Relaxed crystal structures

MgAl2O4 (I-42d), relaxed in r2SCAN:
{"group": "I-42d", "cell": {"a": 6.761, "c": 6.747}, "sites": [["Mg", "4b", 0, 0, 0.5], ["Al", "8d", 0.1075, 0.25, 0.125], ["O", "16e", 0.2587, 0.4618, 0.1563]]}

MgAl2O4 (R-3m), relaxed in r2SCAN:
{"group": "R-3m", "cell": {"a": 3.012, "c": 27.681}, "sites": [["Mg", "3a", 0, 0, 0], ["Al", "6c", 0, 0, 0.2318], ["O", "6c", 0, 0, 0.2929], ["O", "6c", 0, 0, 0.1219]]}

MgAl2O4 (R3m), relaxed in r2SCAN:
{"group": "R3m", "cell": {"a": 3.069, "c": 25.022}, "sites": [["Al", "3a", 0, 0, 0], ["Mg", "3a", 0, 0, 0.2171], ["Al", "3a", 0, 0, 0.7805], ["O", "3a", 0, 0, 0.2957], ["O", "3a", 0, 0, 0.7032], ["O", "3a", 0, 0, 0.1133], ["O", "3a", 0, 0, 0.8563]]}

MgAl2O4 (P21/m), relaxed in r2SCAN:
{"group": "P2_1/m", "cell": {"a": 8.195, "b": 3.058, "c": 7.739, "beta": 119.39}, "sites": [["Mg", "2e", 0.1626, 0.25, 0.7551], ["Al", "2e", 0.2314, 0.25, 0.3948], ["Al", "2e", 0.581, 0.25, 0.8232], ["O", "2e", 0.3516, 0.25, 0.0443], ["O", "2e", 0.9939, 0.25, 0.304], ["O", "2e", 0.6977, 0.25, 0.677], ["O", "2e", 0.3414, 0.25, 0.6544]]}

MgAl2O4 (C2221), relaxed in r2SCAN:
{"group": "C222_1", "cell": {"a": 7.455, "b": 7.221, "c": 6.417}, "sites": [["Mg", "4a", 0.8164, 0, 0], ["Al", "4a", 0.1794, 0, 0], ["Al", "4b", 0, 0.6716, 0.25], ["O", "8c", 0.304, 0.9627, 0.7706], ["O", "8c", 0.5205, 0.3205, 0.0365]]}

MgAl2O4 (I-4), relaxed in r2SCAN:
{"group": "I-4", "cell": {"a": 4.551, "c": 8.155}, "sites": [["Mg", "2a", 0, 0, 0], ["Al", "2b", 0, 0, 0.5], ["Al", "2c", 0, 0.5, 0.25], ["O", "8g", 0.2335, 0.3078, 0.1165]]}

MgAl2O4 (I-42m), relaxed in r2SCAN:
{"group": "I-42m", "cell": {"a": 4.213, "c": 9.401}, "sites": [["Mg", "2a", 0, 0, 0], ["Al", "4d", 0, 0.5, 0.25], ["O", "8i", 0.2338, 0.2338, 0.1476]]}

MgAl2O4 (P21), relaxed in r2SCAN:
{"group": "P2_1", "cell": {"a": 6.521, "b": 5.057, "c": 5.25, "beta": 93.29}, "sites": [["Al", "2a", 0.1372, 0.0061, 0.0717], ["Al", "2a", 0.3867, 0, 0.5979], ["Mg", "2a", 0.1307, 0.4938, 0.4263], ["O", "2a", 0.1452, 0.8929, 0.4054], ["O", "2a", 0.3449, 0.9369, 0.9062], ["O", "2a", 0.0709, 0.3427, 0.0904], ["O", "2a", 0.3971, 0.3371, 0.5121]]}

MgAl2O4 (Pc), relaxed in r2SCAN:
{"group": "Pn", "cell": {"a": 5.025, "b": 5.298, "c": 6.431, "beta": 90.29}, "sites": [["Al", "2a", 0, 0.8261, 0.126], ["Al", "2a", -0.001, 0.3228, 0.3741], ["Mg", "2a", 0.4951, 0.1694, 0.1218], ["O", "2a", 0.8845, 0.1386, 0.1644], ["O", "2a", 0.9347, 0.6468, 0.3537], ["O", "2a", 0.3463, 0.8268, 0.086], ["O", "2a", 0.3447, 0.2732, 0.3933]]}
